Relaxed surfaces of WN39Nb6Ti30 (P-31m)

Miller indices refer to the conventional cell with roughly a = 5.2 Å, c = 32.2 Å. A slab's termination, or an adsorbate's site, needn't be the most stable one. Unless it was free, the lattice is the bulk crystal's, which may come from another functional.

A (0001) slab with N42Ti38 beyond the crystal's formula (N120Nb12Ti98W2), relaxed in r2SCAN:
232
Lattice="5.1877 0 0 0 8.9854 0 0 0 63.995" pbc="T T F"
Ti 4.325 7.489 7.788
N 5.141 6.109 8.702
N 2.723 7.489 8.72
N 5.141 8.869 8.702
N 2.57 1.474 8.827
N 5.182 2.996 8.785
N 2.57 4.518 8.826
Ti 0.833 1.518 9.619
Ti 3.428 2.996 9.59
Ti 0.833 4.474 9.619
Ti 3.403 0.104 9.829
Ti 3.403 5.888 9.829
Ti 0.986 7.489 9.876
N 1.722 0.008 11.067
N 4.333 1.504 11.052
N 1.711 2.997 11.051
N 4.333 4.487 11.052
N 1.722 5.984 11.066
N 4.336 7.489 11.135
Ti 5.149 2.996 12.237
Ti 2.576 1.478 12.261
Ti 2.577 4.513 12.259
Ti 0.03 6.003 12.296
Ti 2.628 7.489 12.316
Ti 0.029 8.975 12.294
N 3.468 0.019 13.502
N 0.854 1.511 13.489
N 3.452 2.996 13.484
N 0.855 4.481 13.489
N 3.468 5.973 13.502
N 0.882 7.489 13.505
Ti 1.722 0.006 14.724
Ti 4.328 1.502 14.719
Ti 1.737 2.997 14.683
Ti 4.326 4.489 14.72
Ti 1.724 5.985 14.724
Ti 4.317 7.489 14.695
N 2.596 1.497 15.935
N 0.005 2.995 15.931
N 2.596 4.494 15.936
N 5.186 5.994 15.942
N 2.592 7.488 15.944
N 5.186 8.983 15.943
Ti 3.449 2.996 17.149
Ti 3.467 0.001 17.162
Ti 0.865 1.508 17.156
Ti 0.866 4.484 17.155
Ti 3.466 5.99 17.163
Ti 0.865 7.488 17.169
N 1.731 0.002 18.376
N 4.324 1.5 18.379
N 1.729 2.995 18.382
N 4.324 4.492 18.379
N 1.731 5.989 18.376
N 4.325 7.488 18.377
Ti 2.592 1.498 19.596
Ti 0 2.996 19.597
Ti 2.592 4.494 19.599
Ti 0.001 5.997 19.598
Ti 2.601 7.488 19.597
Ti 0 8.979 19.6
N 3.458 0.001 20.824
N 0.866 1.501 20.822
N 3.459 2.993 20.821
N 0.863 4.492 20.822
N 3.461 5.992 20.824
N 0.866 7.487 20.825
Ti 1.729 0 22.041
Ti 4.324 1.499 22.041
Ti 4.325 4.492 22.04
Ti 1.729 5.99 22.042
Ti 1.732 2.995 22.051
Ti 4.321 7.488 22.053
N 0.001 0 23.25
N 2.595 1.497 23.264
N 0.001 2.995 23.264
N 2.595 4.494 23.25
N 0.001 5.991 23.264
N 2.594 7.488 23.264
Ti 3.471 0.003 24.48
Ti 0.856 1.482 24.479
Ti 3.455 3.007 24.478
Ti 0.875 4.497 24.48
Ti 3.451 5.976 24.479
Ti 0.865 7.5 24.481
N 1.722 0.001 25.722
N 4.327 1.493 25.722
N 1.732 3.001 25.721
N 4.316 4.492 25.722
N 1.733 5.983 25.722
N 4.327 7.493 25.72
Ti 2.595 1.494 26.89
Ti 5.186 2.995 26.892
Ti 0.001 5.99 26.89
Ti 2.591 7.488 26.889
Ti 0.001 0.001 26.986
Ti 2.596 4.495 26.987
N 3.471 -0.001 28.124
N 0.859 1.487 28.124
N 3.453 3.005 28.124
N 0.877 4.493 28.124
N 3.453 5.981 28.124
N 0.859 7.498 28.125
Nb 1.786 0 29.526
Nb 4.295 1.547 29.526
Nb 1.701 2.946 29.526
Nb 4.38 4.493 29.526
Nb 1.701 6.039 29.526
Nb 4.295 7.439 29.527
N 3.563 0 30.759
N 0.813 1.408 30.759
N 3.406 3.085 30.758
N 0.969 4.492 30.759
N 3.407 5.9 30.759
N 0.813 7.578 30.759
W 0 0 31.998
W 2.594 4.493 31.998
N 1.625 0 33.236
N 4.375 1.408 33.236
N 1.781 3.085 33.236
N 4.219 4.493 33.236
N 1.781 5.9 33.237
N 4.375 7.578 33.236
Nb 3.402 0 34.469
Nb 0.893 1.547 34.468
Nb 3.487 2.946 34.469
Nb 0.808 4.493 34.469
Nb 3.486 6.039 34.469
Nb 0.893 7.439 34.469
N 1.717 0.001 35.871
N 4.329 1.487 35.87
N 1.734 3.004 35.871
N 4.311 4.493 35.871
N 1.735 5.98 35.871
N 4.328 7.498 35.871
Ti 5.187 -0.001 37.009
Ti 2.592 4.49 37.008
Ti 2.597 1.497 37.106
Ti 5.187 2.996 37.105
Ti 0.001 5.991 37.103
Ti 2.592 7.491 37.105
N 0.86 1.492 38.275
N 3.454 3.002 38.273
N 0.871 4.493 38.273
N 3.455 5.984 38.274
N 0.861 7.493 38.273
N 3.465 8.984 38.273
Ti 4.323 1.486 39.514
Ti 1.737 3.01 39.516
Ti 4.312 4.489 39.515
Ti 1.733 5.978 39.517
Ti 4.332 7.503 39.516
Ti 1.717 8.982 39.515
N 5.187 0 40.745
N 2.594 1.498 40.731
N 5.187 2.995 40.731
N 2.593 4.492 40.745
N 5.187 5.99 40.731
N 2.593 7.489 40.731
Ti 0.866 1.497 41.943
Ti 3.456 5.99 41.944
Ti 3.459 0 41.954
Ti 3.459 2.995 41.953
Ti 0.863 4.494 41.955
Ti 0.864 7.487 41.954
N 1.73 -0.001 43.171
N 4.322 1.499 43.17
N 1.727 2.993 43.171
N 4.325 4.494 43.173
N 1.729 5.992 43.174
N 4.322 7.484 43.173
Ti 0 0.006 44.395
Ti 2.587 1.497 44.398
Ti 5.187 2.988 44.397
Ti 2.596 4.492 44.396
Ti 0 5.99 44.398
Ti 2.595 7.488 44.399
N 0.863 1.497 45.618
N 3.457 2.996 45.619
N 0.863 4.494 45.616
N 3.458 5.99 45.613
N 0.864 7.485 45.616
N 3.457 8.983 45.619
Ti 1.721 -0.001 46.833
Ti 4.322 1.497 46.826
Ti 1.722 2.995 46.832
Ti 4.322 4.502 46.84
Ti 1.739 5.99 46.846
Ti 4.322 7.478 46.839
N 0.002 0.002 48.052
N 2.595 1.497 48.051
N 0.002 2.991 48.053
N 2.592 4.491 48.059
N 5.182 5.99 48.064
N 2.592 7.488 48.06
Ti 0.87 1.497 49.3
Ti 3.464 3 49.271
Ti 0.861 4.496 49.275
Ti 3.451 5.989 49.313
Ti 0.86 7.483 49.276
Ti 3.465 8.98 49.271
N 4.306 1.496 50.49
N 1.72 3.012 50.493
N 4.333 4.504 50.506
N 1.735 5.989 50.511
N 4.333 7.475 50.506
N 1.719 8.967 50.493
Ti 5.158 0.011 51.701
Ti 2.56 1.497 51.679
Ti 5.158 2.983 51.699
Ti 2.611 4.472 51.736
Ti 2.611 7.507 51.734
Ti 0.039 5.989 51.758
N 0.852 1.496 52.86
N 3.465 3.001 52.929
N 0.855 4.498 52.943
N 3.477 5.989 52.944
N 0.855 7.481 52.943
N 3.466 8.978 52.928
Ti 4.202 1.497 54.119
Ti 1.785 3.097 54.166
Ti 1.785 8.881 54.166
Ti 4.354 4.511 54.376
Ti 1.76 5.989 54.405
Ti 4.354 7.467 54.376
N 2.617 4.467 55.169
N 0.006 5.989 55.21
N 2.618 7.511 55.168
N 0.047 0.117 55.293
N 2.465 1.496 55.275
N 0.046 2.876 55.293
Ti 0.862 1.496 56.207

A (0001) slab with N30Ti26 beyond the crystal's formula (N108Nb12Ti86W2), relaxed in r2SCAN:
208
Lattice="5.1877 0 0 0 8.9854 0 0 0 59.1202" pbc="T T F"
Ti 3.457 5.989 7.792
N 4.273 4.611 8.706
N 1.856 5.989 8.727
N 4.274 7.368 8.706
N 4.316 1.497 8.788
N 1.703 3.019 8.83
N 1.704 8.96 8.83
Ti 5.154 0.019 9.621
Ti 2.562 1.497 9.595
Ti 5.155 2.974 9.622
Ti 2.536 4.388 9.835
Ti 2.535 7.591 9.835
Ti 0.118 5.99 9.881
N 3.466 0.005 11.055
N 0.843 1.497 11.053
N 3.466 2.989 11.055
N 0.856 4.486 11.07
N 3.47 5.99 11.14
N 0.856 7.493 11.069
Ti 4.284 1.497 12.241
Ti 1.711 3.014 12.266
Ti 4.35 4.502 12.3
Ti 1.76 5.99 12.323
Ti 4.351 7.478 12.299
Ti 1.71 8.966 12.265
N 5.175 0.012 13.495
N 2.586 1.497 13.489
N 5.176 2.982 13.494
N 2.602 4.475 13.508
N 0.016 5.99 13.51
N 2.602 7.505 13.507
Ti 3.46 0.003 14.722
Ti 0.869 1.497 14.684
Ti 3.46 2.992 14.722
Ti 0.857 4.487 14.728
Ti 3.452 5.99 14.696
Ti 0.857 7.492 14.728
N 4.327 1.497 15.935
N 1.729 2.995 15.937
N 4.32 4.495 15.944
N 1.727 5.99 15.947
N 4.319 7.484 15.944
N 1.73 8.984 15.937
Ti 0.001 0.008 17.161
Ti 2.582 1.497 17.154
Ti 0.001 2.987 17.159
Ti 2.601 4.493 17.167
Ti 5.187 5.99 17.171
Ti 2.601 7.486 17.164
N 3.456 0.001 18.386
N 0.865 1.499 18.39
N 3.459 2.991 18.386
N 0.863 4.49 18.382
N 3.46 5.992 18.385
N 0.866 7.488 18.382
Ti 4.323 1.497 19.604
Ti 1.727 2.996 19.605
Ti 4.321 4.498 19.605
Ti 1.733 5.99 19.604
Ti 4.321 7.481 19.605
Ti 1.726 8.984 19.605
N 5.187 0 20.811
N 2.592 1.497 20.823
N 5.187 2.995 20.824
N 2.593 4.492 20.813
N 0 5.99 20.827
N 2.594 7.488 20.827
Ti 3.473 0.002 22.041
Ti 0.859 1.485 22.047
Ti 3.452 3.005 22.042
Ti 0.877 4.491 22.042
Ti 3.447 5.978 22.048
Ti 0.856 7.5 22.041
N 4.326 1.491 23.283
N 1.733 3.002 23.283
N 4.316 4.493 23.284
N 1.731 5.984 23.284
N 4.326 7.493 23.284
N 1.722 8.984 23.283
Ti 2.593 1.497 24.45
Ti 5.185 0 24.55
Ti 5.185 2.994 24.451
Ti 0.004 5.99 24.452
Ti 2.594 7.489 24.451
Ti 2.594 4.491 24.551
N 3.469 0 25.687
N 0.858 1.487 25.686
N 3.452 3.005 25.687
N 0.876 4.492 25.687
N 3.452 5.98 25.685
N 0.858 7.498 25.687
Nb 1.786 0 27.089
Nb 4.294 1.547 27.089
Nb 1.7 2.945 27.089
Nb 4.38 4.492 27.089
Nb 1.7 6.039 27.088
Nb 4.294 7.439 27.089
N 3.563 0 28.321
N 0.812 1.407 28.321
N 3.406 3.085 28.321
N 0.969 4.493 28.321
N 3.406 5.9 28.32
N 0.812 7.578 28.321
W 0 0 29.56
W 2.594 4.493 29.56
N 1.625 0 30.799
N 4.376 1.407 30.799
N 1.782 3.086 30.8
N 4.219 4.493 30.799
N 1.782 5.9 30.799
N 4.375 7.578 30.799
Nb 3.402 0 32.032
Nb 0.893 1.547 32.032
Nb 3.487 2.946 32.032
Nb 0.808 4.493 32.032
Nb 3.488 6.04 32.031
Nb 0.893 7.438 32.031
N 1.719 0 33.433
N 4.329 1.487 33.433
N 1.735 3.005 33.435
N 4.312 4.493 33.433
N 1.736 5.981 33.433
N 4.33 7.498 33.434
Ti 0.003 0 34.571
Ti 2.594 4.494 34.569
Ti 2.594 1.496 34.669
Ti 5.184 2.995 34.668
Ti 0.002 5.991 34.67
Ti 2.595 7.488 34.671
N 3.466 0.002 35.837
N 0.861 1.492 35.837
N 3.456 3.002 35.836
N 0.872 4.493 35.836
N 3.455 5.983 35.837
N 0.862 7.494 35.837
Ti 4.332 1.485 37.079
Ti 1.741 3.008 37.073
Ti 4.311 4.494 37.078
Ti 1.735 5.98 37.078
Ti 4.329 7.5 37.074
Ti 1.714 8.984 37.079
N 0.001 0 38.31
N 2.594 1.498 38.293
N 0 2.995 38.293
N 2.594 4.493 38.307
N 0.001 5.991 38.296
N 2.595 7.488 38.297
Ti 3.462 0.002 39.516
Ti 0.867 1.504 39.515
Ti 3.455 2.995 39.517
Ti 0.866 4.487 39.515
Ti 3.461 5.99 39.515
Ti 0.865 7.488 39.517
N 4.322 1.498 40.738
N 1.728 2.994 40.735
N 4.325 4.495 40.738
N 1.729 5.994 40.734
N 4.323 7.486 40.73
N 1.732 8.984 40.734
Ti 0.001 2.996 41.95
Ti 2.586 1.499 41.956
Ti 2.587 4.492 41.953
Ti 5.186 5.999 41.961
Ti 2.605 7.488 41.967
Ti 5.187 8.977 41.959
N 3.458 0.001 43.183
N 0.868 1.501 43.176
N 3.461 2.995 43.174
N 0.868 4.491 43.176
N 3.459 5.991 43.183
N 0.861 7.488 43.186
Ti 4.331 1.493 44.392
Ti 1.736 2.996 44.424
Ti 4.331 4.498 44.392
Ti 1.728 5.994 44.398
Ti 4.319 7.488 44.436
Ti 1.728 8.983 44.399
N 2.586 1.48 45.613
N 5.172 2.995 45.611
N 2.586 4.511 45.612
N 0.012 6.003 45.626
N 2.601 7.488 45.631
N 0.012 8.974 45.625
Ti 0.837 1.508 46.821
Ti 3.427 2.996 46.797
Ti 0.838 4.483 46.82
Ti 3.477 0.02 46.855
Ti 3.477 5.971 46.854
Ti 0.904 7.489 46.879
N 1.717 2.996 47.98
N 4.332 1.492 48.051
N 4.331 4.499 48.05
N 1.721 5.996 48.065
N 4.344 7.489 48.067
N 1.721 8.98 48.065
Ti 5.069 2.996 49.239
Ti 2.652 1.395 49.285
Ti 2.652 4.597 49.285
Ti 0.033 6.012 49.498
Ti 2.626 7.489 49.525
Ti 0.033 8.966 49.499
N 3.484 0.025 50.29
N 3.484 5.967 50.29
N 0.872 7.488 50.332
N 0.914 1.618 50.414
N 3.332 2.996 50.393
N 0.914 4.374 50.414
Ti 1.731 2.996 51.328

A (0001) slab with N18Ti14 beyond the crystal's formula (N96Nb12Ti74W2), relaxed in r2SCAN:
184
Lattice="5.1877 0 0 0 8.9854 0 0 0 54.2345" pbc="T T F"
Ti 0 0 7.792
N 3.585 0 8.724
N 0.816 1.38 8.706
N 0.816 7.605 8.706
N 3.432 2.971 8.831
N 0.857 4.493 8.789
N 3.432 6.015 8.831
Ti 1.695 3.014 9.622
Ti 4.29 4.493 9.593
Ti 1.695 5.972 9.622
Ti 4.265 1.601 9.832
Ti 4.265 7.385 9.832
Ti 1.851 0 9.878
N 0.01 0 11.142
N 2.585 1.504 11.071
N 0.009 3.001 11.056
N 2.574 4.493 11.057
N 0.009 5.985 11.056
N 2.585 7.481 11.071
Ti 0.825 4.493 12.24
Ti 3.49 0 12.321
Ti 0.892 1.486 12.3
Ti 3.441 2.975 12.264
Ti 3.441 6.011 12.264
Ti 0.892 7.499 12.3
N 1.746 0 13.509
N 4.331 1.516 13.506
N 1.717 3.007 13.492
N 4.316 4.493 13.487
N 1.717 5.978 13.492
N 4.331 7.469 13.506
Ti 5.18 0 14.699
Ti 2.587 1.503 14.725
Ti 0.002 3.001 14.721
Ti 2.599 4.493 14.687
Ti 0.002 5.985 14.721
Ti 2.587 7.482 14.725
N 3.454 0 15.95
N 0.862 1.496 15.947
N 3.46 2.992 15.941
N 0.867 4.493 15.936
N 3.46 5.993 15.941
N 0.862 7.489 15.947
Ti 1.729 0 17.175
Ti 4.329 1.499 17.169
Ti 1.73 3.005 17.16
Ti 4.314 4.493 17.153
Ti 1.73 5.98 17.16
Ti 4.329 7.486 17.169
N 0.001 0 18.368
N 2.594 1.499 18.381
N 0 2.996 18.384
N 2.593 4.493 18.374
N 0 5.989 18.384
N 2.594 7.486 18.381
Ti 3.477 0 19.599
Ti 0.858 1.481 19.599
Ti 3.449 3.006 19.599
Ti 0.874 4.493 19.599
Ti 3.449 5.979 19.599
Ti 0.858 7.505 19.599
N 1.721 0 20.842
N 4.327 1.492 20.842
N 1.732 3.003 20.839
N 4.314 4.493 20.839
N 1.732 5.983 20.839
N 4.327 7.494 20.842
Ti 2.592 1.497 22.008
Ti 0.001 2.996 22.006
Ti 0.001 5.989 22.006
Ti 2.592 7.488 22.008
Ti 5.184 0 22.111
Ti 2.597 4.493 22.111
N 3.469 0 23.245
N 0.859 1.487 23.245
N 3.453 3.004 23.243
N 0.876 4.493 23.243
N 3.453 5.981 23.243
N 0.859 7.498 23.245
Nb 1.786 0 24.647
Nb 4.294 1.547 24.646
Nb 1.701 2.946 24.646
Nb 4.379 4.493 24.645
Nb 1.701 6.04 24.646
Nb 4.294 7.439 24.646
N 3.562 0 25.879
N 0.812 1.407 25.878
N 3.406 3.085 25.878
N 0.969 4.493 25.878
N 3.406 5.9 25.878
N 0.812 7.578 25.878
W 0 0 27.117
W 2.594 4.493 27.117
N 1.625 0 28.356
N 4.375 1.407 28.356
N 1.781 3.085 28.357
N 4.219 4.493 28.357
N 1.781 5.9 28.357
N 4.375 7.578 28.356
Nb 3.401 0 29.588
Nb 0.893 1.547 29.589
Nb 3.487 2.946 29.589
Nb 0.809 4.493 29.589
Nb 3.487 6.04 29.589
Nb 0.893 7.439 29.589
N 1.719 0 30.99
N 4.329 1.487 30.99
N 1.735 3.004 30.991
N 4.311 4.493 30.991
N 1.735 5.981 30.991
N 4.329 7.498 30.99
Ti 0.003 0 32.124
Ti 2.591 4.493 32.123
Ti 2.596 1.497 32.226
Ti 5.187 2.996 32.229
Ti 5.187 5.989 32.229
Ti 2.596 7.488 32.226
N 3.467 0 33.393
N 0.861 1.492 33.393
N 3.456 3.003 33.396
N 0.874 4.493 33.395
N 3.456 5.983 33.396
N 0.861 7.494 33.393
Ti 1.711 0 34.635
Ti 4.33 1.481 34.635
Ti 1.739 3.006 34.636
Ti 4.314 4.493 34.635
Ti 1.739 5.979 34.636
Ti 4.33 7.505 34.635
N 5.187 0 35.866
N 2.594 1.499 35.854
N 0 2.996 35.85
N 2.595 4.493 35.861
N 0 5.989 35.85
N 2.594 7.486 35.854
Ti 3.458 0 37.059
Ti 0.859 1.499 37.066
Ti 3.458 3.005 37.074
Ti 0.874 4.493 37.082
Ti 3.458 5.98 37.074
Ti 0.859 7.486 37.066
N 1.734 0 38.285
N 4.325 1.496 38.287
N 1.728 2.992 38.294
N 4.321 4.493 38.298
N 1.728 5.993 38.294
N 4.325 7.489 38.287
Ti 0.007 0 39.536
Ti 2.601 1.503 39.509
Ti 5.186 3.001 39.514
Ti 2.588 4.493 39.547
Ti 5.186 5.985 39.514
Ti 2.601 7.482 39.509
N 3.442 0 40.726
N 0.856 1.516 40.728
N 3.471 3.007 40.742
N 0.872 4.493 40.747
N 3.471 5.978 40.742
N 0.856 7.469 40.728
Ti 1.698 0 41.914
Ti 4.295 1.486 41.935
Ti 4.295 7.499 41.935
Ti 1.747 2.975 41.97
Ti 4.363 4.493 41.995
Ti 1.747 6.011 41.97
N 5.177 0 43.092
N 2.603 1.504 43.164
N 5.179 3.001 43.178
N 2.614 4.493 43.177
N 5.179 5.985 43.178
N 2.603 7.481 43.164
Ti 3.337 0 44.356
Ti 0.923 1.601 44.402
Ti 0.923 7.385 44.402
Ti 3.493 3.014 44.612
Ti 0.897 4.493 44.641
Ti 3.493 5.972 44.612
N 1.755 2.971 45.404
N 4.331 4.493 45.446
N 1.755 6.015 45.404
N 1.603 0 45.51
N 4.371 1.38 45.528
N 4.371 7.605 45.528
Ti 0 0 46.442

A (0001) slab with N52Ti48 beyond the crystal's formula (N130Nb12Ti108W2), relaxed in r2SCAN:
252
Lattice="5.1877 0 0 0 8.9854 0 0 0 66.478" pbc="T T F"
N 0.906 4.449 7.616
N 3.488 5.99 7.595
N 0.906 7.531 7.616
N 3.436 0.033 7.669
N 3.436 2.962 7.669
Ti 4.361 4.488 8.37
Ti 1.767 5.99 8.357
Ti 4.361 7.492 8.371
Ti 4.15 1.498 8.597
Ti 1.796 3.142 8.614
Ti 1.797 8.838 8.614
N 0.02 0.016 9.878
N 2.598 1.498 9.878
N 0.02 2.979 9.878
N 2.584 4.494 9.868
N 5.173 5.99 9.889
N 2.584 7.486 9.868
Ti 3.435 5.99 11.033
Ti 3.495 0.004 11.097
Ti 0.899 1.497 11.084
Ti 3.495 2.991 11.096
Ti 0.831 4.494 11.078
Ti 0.831 7.487 11.078
N 4.342 1.498 12.299
N 1.732 3 12.288
N 4.315 4.509 12.29
N 1.728 5.99 12.281
N 4.316 7.471 12.29
N 1.732 8.98 12.288
Ti 5.184 0.001 13.509
Ti 2.585 1.498 13.518
Ti 5.184 2.994 13.51
Ti 2.601 4.488 13.497
Ti 0.011 5.99 13.492
Ti 2.6 7.493 13.498
N 3.459 0 14.738
N 0.866 1.497 14.742
N 3.459 2.996 14.738
N 0.867 4.493 14.733
N 3.459 5.99 14.736
N 0.866 7.488 14.733
Ti 4.329 1.497 15.956
Ti 1.738 3.002 15.963
Ti 4.32 4.492 15.96
Ti 1.718 5.99 15.962
Ti 4.322 7.488 15.959
Ti 1.737 8.979 15.963
N 0.001 -0.001 17.177
N 2.596 1.498 17.175
N 0.001 2.996 17.176
N 2.594 4.494 17.179
N 0 5.99 17.178
N 2.594 7.487 17.178
Ti 3.458 0.002 18.397
Ti 0.862 1.497 18.394
Ti 3.458 2.993 18.397
Ti 0.866 4.492 18.395
Ti 3.462 5.99 18.386
Ti 0.865 7.489 18.396
N 1.73 0 19.618
N 4.323 1.498 19.62
N 1.729 2.995 19.618
N 4.324 4.493 19.618
N 1.731 5.991 19.617
N 4.324 7.487 19.618
Ti 0.001 0.001 20.843
Ti 2.595 1.498 20.84
Ti 0.002 2.994 20.84
Ti 2.594 4.493 20.844
Ti 5.186 5.99 20.843
Ti 2.595 7.487 20.842
N 3.457 0 22.064
N 0.867 1.499 22.064
N 3.46 2.993 22.064
N 0.863 4.493 22.063
N 3.459 5.992 22.064
N 0.866 7.486 22.063
Ti 1.729 0 23.282
Ti 4.324 1.498 23.282
Ti 1.729 2.996 23.283
Ti 4.324 4.494 23.281
Ti 1.731 5.99 23.282
Ti 4.324 7.487 23.282
N 0 0 24.491
N 2.594 1.498 24.505
N 0 2.995 24.505
N 2.595 4.493 24.491
N 0.001 5.99 24.505
N 2.595 7.488 24.505
Ti 3.473 0 25.721
Ti 0.858 1.485 25.724
Ti 3.452 3.008 25.721
Ti 0.879 4.492 25.722
Ti 3.452 5.978 25.723
Ti 0.858 7.501 25.722
N 1.722 0 26.962
N 4.327 1.491 26.962
N 1.733 3.002 26.962
N 4.316 4.493 26.962
N 1.733 5.984 26.962
N 4.327 7.494 26.963
Ti 2.594 1.497 28.13
Ti 0 2.996 28.131
Ti 0.001 5.99 28.131
Ti 2.594 7.489 28.13
Ti 0 0 28.231
Ti 2.595 4.493 28.23
N 3.47 0 29.366
N 0.859 1.487 29.366
N 3.453 3.005 29.366
N 0.877 4.493 29.366
N 3.453 5.98 29.365
N 0.859 7.498 29.366
Nb 1.786 0 30.768
Nb 4.295 1.547 30.768
Nb 1.701 2.946 30.768
Nb 4.38 4.493 30.768
Nb 1.701 6.04 30.768
Nb 4.295 7.439 30.768
N 3.563 0 32
N 0.813 1.407 32
N 3.406 3.086 32
N 0.969 4.493 32
N 3.406 5.9 32
N 0.812 7.578 32
W 0 0 33.239
W 2.594 4.493 33.239
N 1.625 0 34.478
N 4.375 1.407 34.478
N 1.781 3.085 34.478
N 4.219 4.493 34.478
N 1.781 5.9 34.478
N 4.375 7.578 34.478
Nb 3.401 0 35.71
Nb 0.893 1.547 35.71
Nb 3.487 2.946 35.71
Nb 0.807 4.493 35.71
Nb 3.487 6.04 35.71
Nb 0.893 7.438 35.71
N 1.717 0 37.112
N 4.329 1.488 37.112
N 1.735 3.005 37.113
N 4.311 4.493 37.112
N 1.735 5.98 37.112
N 4.329 7.498 37.112
Ti 0 0 38.247
Ti 2.593 4.493 38.248
Ti 2.594 1.497 38.348
Ti 5.186 2.995 38.347
Ti 0 5.989 38.347
Ti 2.594 7.488 38.348
N 3.465 0 39.516
N 0.861 1.491 39.515
N 3.455 3.001 39.516
N 0.871 4.493 39.516
N 3.454 5.984 39.516
N 0.861 7.494 39.516
Ti 1.715 0 40.757
Ti 4.33 1.485 40.756
Ti 1.736 3.008 40.755
Ti 4.309 4.493 40.756
Ti 1.736 5.978 40.757
Ti 4.329 7.5 40.754
N 0 0 41.987
N 2.593 1.497 41.973
N 5.187 2.995 41.973
N 2.593 4.492 41.987
N 0 5.99 41.973
N 2.593 7.488 41.973
Ti 3.459 0 43.196
Ti 0.864 1.499 43.196
Ti 3.456 2.995 43.196
Ti 0.864 4.492 43.197
Ti 3.459 5.99 43.195
Ti 0.864 7.488 43.196
N 1.73 0 44.414
N 4.322 1.499 44.415
N 1.729 2.993 44.414
N 4.325 4.493 44.415
N 1.727 5.992 44.414
N 4.32 7.486 44.414
Ti 5.186 -0.001 45.635
Ti 2.593 1.498 45.636
Ti 0.001 2.995 45.635
Ti 2.594 4.492 45.634
Ti 5.186 5.991 45.638
Ti 2.593 7.488 45.638
N 3.458 0 46.86
N 0.864 1.499 46.86
N 3.457 2.995 46.861
N 0.864 4.492 46.86
N 3.458 5.991 46.86
N 0.864 7.488 46.858
Ti 4.322 1.496 48.082
Ti 1.726 2.995 48.092
Ti 4.321 4.494 48.083
Ti 1.73 5.992 48.081
Ti 4.326 7.488 48.084
Ti 1.729 8.983 48.081
N 5.186 0.001 49.301
N 2.594 1.499 49.3
N 0 2.995 49.3
N 2.594 4.491 49.299
N 5.186 5.99 49.302
N 2.592 7.488 49.303
Ti 3.451 0.006 50.515
Ti 0.866 1.497 50.519
Ti 3.47 2.995 50.516
Ti 0.868 4.493 50.518
Ti 3.45 5.984 50.515
Ti 0.858 7.488 50.522
N 1.729 0 51.74
N 4.321 1.497 51.745
N 1.729 2.996 51.742
N 4.321 4.493 51.745
N 1.729 5.99 51.74
N 4.322 7.488 51.736
Ti 0.004 -0.001 52.969
Ti 2.588 1.493 52.98
Ti 5.177 2.995 52.986
Ti 2.587 4.498 52.981
Ti 0.004 5.991 52.968
Ti 2.603 7.488 52.96
N 3.456 0.005 54.19
N 0.872 1.514 54.188
N 3.46 2.995 54.197
N 0.872 4.476 54.188
N 3.455 5.985 54.19
N 0.846 7.488 54.179
Ti 4.356 1.499 55.4
Ti 1.753 2.995 55.445
Ti 4.357 4.491 55.4
Ti 1.693 5.995 55.382
Ti 4.289 7.488 55.394
Ti 1.693 8.981 55.381
N 2.603 1.499 56.61
N 0.015 2.995 56.589
N 2.603 4.491 56.61
N 5.168 6.006 56.6
N 2.59 7.488 56.6
N 5.168 8.97 56.6
Ti 3.391 0.148 57.864
Ti 3.391 5.843 57.864
Ti 1.037 7.488 57.881
Ti 0.827 1.493 58.107
Ti 3.421 2.995 58.121
Ti 0.827 4.498 58.108
N 1.752 6.023 58.809
N 1.752 8.953 58.809
N 4.281 1.454 58.862
N 1.699 2.995 58.883
N 4.281 4.536 58.862
